Relaxed structures: Pm-3m LaZn(110) on P-4m2 CdZnTe2(100) [zincblende (110)]

4 cells of LaZn(110) on 3 of CdZnTe2(100), with [001] along [011]; the film is strained by +4.6% and +2.7% in the plane and −3.3% along its normal. The learned potential PET-MAD placed the film on the substrate, for up to three pairs of terminations. DFT then relaxed up to 6 Å on each side of the interface, with the rest of the substrate held and the rest of the film rigid, and the same atoms of each slab alone.

The interface (15 Cd, 20 La, 30 Te and 35 Zn atoms), relaxed in r2SCAN+rVV10:
100
Lattice="4.4305 6.3806 0 -8.861 6.3806 0 0 0 46.08" pbc="T T F"
Te -2.219 4.465 6.822
Te 2.211 4.465 6.822
Te -2.219 10.846 6.822
Cd -4.434 5.92 7.541
Cd -0.004 5.92 7.541
Cd -4.434 12.3 7.541
Zn -2.218 3.23 9.128
Zn 2.213 3.23 9.128
Zn -2.218 9.61 9.128
Te -0.003 1.747 9.187
Te -4.434 8.128 9.187
Te -0.003 8.128 9.187
Cd 0 0 11.391
Te -2.215 4.653 11.391
Te 2.215 4.653 11.391
Cd -4.43 6.381 11.391
Cd 0 6.381 11.391
Te -2.215 11.034 11.391
Te 0 1.727 13.607
Zn -2.215 3.19 13.607
Zn 2.215 3.19 13.607
Te -4.431 8.108 13.607
Te 0 8.108 13.607
Zn -2.215 9.571 13.607
Cd 0 0 15.822
Te -2.215 4.653 15.822
Te 2.215 4.653 15.822
Cd -4.43 6.381 15.822
Cd 0 6.381 15.822
Te -2.215 11.034 15.822
Te 0 1.727 18.037
Zn -2.215 3.19 18.037
Zn 2.215 3.19 18.037
Te -4.431 8.108 18.037
Te 0 8.108 18.037
Zn -2.215 9.571 18.037
Cd 0 0 20.252
Te -2.215 4.653 20.252
Te 2.215 4.653 20.252
Cd -4.43 6.381 20.252
Cd 0 6.381 20.252
Te -2.215 11.034 20.252
Te 0.033 1.8 22.385
Zn -6.545 9.532 22.428
Zn -2.247 3.19 22.456
Te -4.358 8.069 22.498
Te -0.016 8.102 22.454
Zn -2.201 9.611 22.519
Cd 0.053 6.095 24.374
Cd -8.789 6.457 24.512
Te 2.4 4.557 24.649
Te -2.244 4.501 24.72
Cd -4.323 6.439 24.784
Te -2.147 11.023 24.838
Te -0.125 1.61 26.887
Te 0.072 7.057 27.022
Zn -2.66 3.03 27.13
Te -4.295 8.029 27.159
Zn -5.153 4.407 27.256
Zn 1.421 4.528 27.267
La -4.137 11.221 27.655
La -2.493 5.785 28.733
La -6.863 8.524 29.198
Zn -1.16 2.848 29.38
Zn -5.978 5.202 29.487
La -0.088 8.866 29.546
Zn 0.824 5.063 29.593
Zn -3.244 8.989 29.716
Zn 2.314 4.099 31.707
Zn -4.208 4.47 31.75
Zn -1.948 7.573 31.684
Zn 0.443 1.545 31.767
La 1.857 7.253 31.778
La -5.014 7.355 31.79
La -3.317 11.046 31.838
La -0.989 4.49 31.909
Zn -1.593 2.563 34.352
La 1.73 2.563 34.352
Zn -6.023 5.753 34.352
La -2.7 5.753 34.352
Zn 0.622 5.753 34.352
La 3.945 5.753 34.352
Zn -3.808 8.943 34.352
La -0.485 8.943 34.352
La -0.482 4.155 36.847
La -4.912 7.345 36.847
La 1.733 7.345 36.847
La -2.697 10.536 36.847
Zn 0.626 0.965 36.943
Zn -3.804 4.155 36.943
Zn 2.842 4.155 36.943
Zn -1.589 7.346 36.943
Zn -1.578 2.553 39.332
Zn -6.008 5.744 39.332
Zn 0.637 5.744 39.332
Zn -3.793 8.934 39.332
La 1.739 2.554 39.364
La -2.691 5.744 39.364
La 3.954 5.744 39.364
La -0.476 8.934 39.364

The strained slab of Pm-3m LaZn(110) alone (20 La and 20 Zn atoms), relaxed in r2SCAN+rVV10:
40
Lattice="4.4305 6.3806 0 -8.861 6.3806 0 0 0 23.04" pbc="T T F"
Zn -1.407 2.572 6.497
Zn -5.838 5.763 6.497
La -2.513 5.764 6.485
Zn 0.808 5.763 6.497
La -6.944 8.954 6.485
Zn -3.622 8.953 6.497
La -0.298 8.954 6.485
La -4.728 12.144 6.485
Zn -3.624 4.17 8.903
Zn -8.054 7.36 8.903
Zn -1.408 7.36 8.903
Zn -5.839 10.55 8.903
La -0.302 4.168 8.969
La -4.732 7.358 8.969
La 1.913 7.358 8.969
La -2.517 10.549 8.969
Zn -1.411 2.576 11.519
Zn -5.841 5.767 11.519
La -2.518 5.767 11.519
Zn 0.805 5.767 11.519
La -6.949 8.957 11.519
Zn -3.626 8.957 11.519
La -0.303 8.957 11.519
La -4.733 12.147 11.519
La -0.299 4.168 14.014
La -4.73 7.359 14.014
La 1.916 7.359 14.014
La -2.515 10.549 14.014
Zn -3.622 4.169 14.109
Zn -8.052 7.359 14.109
Zn -1.406 7.359 14.109
Zn -5.837 10.55 14.109
Zn -1.396 2.567 16.499
Zn -5.826 5.757 16.499
La -2.509 5.758 16.53
Zn 0.82 5.757 16.499
La -6.939 8.948 16.53
Zn -3.611 8.948 16.499
La -0.294 8.948 16.53
La -4.724 12.138 16.53

The interface (15 Cd, 20 La, 30 Te and 35 Zn atoms), relaxed in r2SCAN+rVV10:
100
Lattice="4.4305 6.3806 0 -8.861 6.3806 0 0 0 46.08" pbc="T T F"
Te -0.002 1.645 6.731
Te -4.432 8.025 6.731
Te -0.002 8.025 6.731
Zn -2.219 2.778 7.52
Zn -6.649 9.159 7.52
Zn -2.218 9.159 7.52
Cd 0.002 0.088 9.075
Cd -4.429 6.468 9.075
Cd 0.001 6.468 9.075
Te -2.216 4.718 9.245
Te 2.215 4.718 9.245
Te -2.216 11.098 9.245
Te 0 1.727 11.4
Zn -2.215 3.19 11.4
Zn 2.215 3.19 11.4
Te -4.431 8.108 11.4
Te 0 8.108 11.4
Zn -2.215 9.571 11.4
Cd 0 0 13.615
Te -2.215 4.653 13.615
Te 2.215 4.653 13.615
Cd -4.43 6.381 13.615
Cd 0 6.381 13.615
Te -2.215 11.034 13.615
Te 0 1.727 15.83
Zn -2.215 3.19 15.83
Zn 2.215 3.19 15.83
Te -4.431 8.108 15.83
Te 0 8.108 15.83
Zn -2.215 9.571 15.83
Cd 0 0 18.045
Te -2.215 4.653 18.045
Te 2.215 4.653 18.045
Cd -4.43 6.381 18.045
Cd 0 6.381 18.045
Te -2.215 11.034 18.045
Te 0 1.727 20.261
Zn -2.215 3.19 20.261
Zn 2.215 3.19 20.261
Te -4.431 8.108 20.261
Te 0 8.108 20.261
Zn -2.215 9.571 20.261
Te -2.265 4.701 22.393
Te 2.202 4.679 22.438
Cd -4.387 12.665 22.398
Cd -0.034 6.393 22.501
Cd -4.446 6.464 22.54
Te -2.149 11.019 22.472
Zn -2.248 3.045 24.401
Te 0.04 1.729 24.52
Zn -6.578 9.541 24.592
Te -0.051 8.01 24.828
Te -4.348 8.129 24.79
Zn -2.19 9.686 24.765
Te -2.374 4.259 26.763
Te 2.382 4.575 26.835
Te -6.526 4.976 26.852
Cd -0.057 6.126 27.127
Cd -0.725 1.385 27.189
Cd -4.046 6.867 27.341
La -0.344 9.137 28.477
La -6.894 8.756 29.205
La -4.325 11.646 29.17
Zn 1.262 5.979 29.549
La -2.065 5.564 29.609
Zn -1.348 1.749 29.69
Zn -5.323 5.841 29.748
Zn -3.566 8.308 29.666
Zn 0.181 0.825 31.747
Zn 2.777 4.592 31.705
Zn -3.949 4.532 31.839
La -0.397 4.02 31.922
Zn -2.003 7.442 31.926
La -2.627 10.467 31.866
La 1.236 7.712 31.995
La -5.366 7.7 32.126
Zn -1.547 2.506 34.466
Zn -5.977 5.696 34.466
La -2.654 5.696 34.466
Zn 0.669 5.696 34.466
La -7.085 8.886 34.466
Zn -3.762 8.886 34.466
La -0.439 8.886 34.466
La -4.87 12.077 34.466
La -0.436 4.098 36.961
La -4.866 7.288 36.961
La 1.78 7.288 36.961
La -2.651 10.478 36.961
Zn -3.758 4.098 37.057
Zn -8.188 7.289 37.057
Zn -1.543 7.289 37.057
Zn -5.973 10.479 37.057
Zn -1.532 2.496 39.446
Zn -5.962 5.687 39.446
Zn 0.683 5.687 39.446
Zn -3.747 8.877 39.446
La -2.645 5.687 39.478
La -7.076 8.877 39.478
La -0.43 8.877 39.478
La -4.861 12.067 39.478
